Orthorhombic Sc2Cu3RhSi4 from first principles

Sc2Cu3RhSi4 was derived from ScRh2Si2 (I4/mmm; itself a constructed crystal) by replacing 75% of the Rh by Cu in an ordered pattern.

How was it computed?
Structure relaxed by r2SCAN in our DFT code. Relaxed separately: the hybrid HSE06 (our DFT code) and PBEsol (our DFT code).

Computing times, on virtual CPUs of a shared AMD EPYC server
Method | k-points | One run
r2SCAN (our DFT code) | 6×6×6 | 81 s on 1 CPU
PBEsol (our DFT code) | 6×6×6 | 62 s on 1 CPU
LAK (VASP) | 6×6×6 | not given
HSE06 (our DFT code) | 6×6×6 | 76 s on 6 CPUs
One run is the wall time to compute the 10-atom cell from scratch, at fixed geometry with those k-points, plus any analysis of its bands, orbitals and charges, which differs between methods.

HSE06 tends to make a metal's bands too wide and its moments too large, so a GGA is often nearer to measurement. The density of states is a broadened average over interpolated bands, and can be 20% or more from the value at the Fermi level itself.

Where are the atoms?
The crystal is orthorhombic (C222). Its primitive cell in JSON:
{"lattice_angstrom": [[3.837, 3.837, 0.0], [3.8453, -3.8453, 0.0], [1.9185, 1.9185, -5.0049]], "species": ["Si", "Si", "Si", "Si", "Sc", "Sc", "Cu", "Cu", "Cu", "Rh"], "fractional": [[0.3843, 0.999, 0.228], [0.8877, 0.501, 0.228], [0.1123, 0.501, 0.772], [0.6157, 0.999, 0.772], [0.0, 0.0024, 0.0], [0.5, 0.4976, 0.0], [0.0, 0.25, 0.5], [0.5, 0.75, 0.5], [0.5, 0.25, 0.5], [0.0, 0.75, 0.5]]}

What does the calculation predict?
Property | Method and value
Formation energy (eV/atom) | r2SCAN gives −0.650, HSE06 gives −0.666, PBEsol gives −0.667
Volume per atom (Å³) | r2SCAN gives 14.77, HSE06 gives 14.86, PBEsol gives 14.54
Bulk modulus (GPa) | PBEsol gives 143
Density of states within 0.4 eV of E_F (states/eV per atom) | r2SCAN gives 0.41, HSE06 gives 0.33, PBEsol gives 0.44

It has no band gap in r2SCAN, and the states at the Fermi level are mainly Sc d and Si p. It has none in HSE06 either.

What is known of its stability?
At 0 K, r2SCAN finds no imaginary vibration at the zone centre. Its r2SCAN energy of mixing from ScRh2Si2 and ScCu2Si2 in the I4/mmm structure is +25 meV/atom.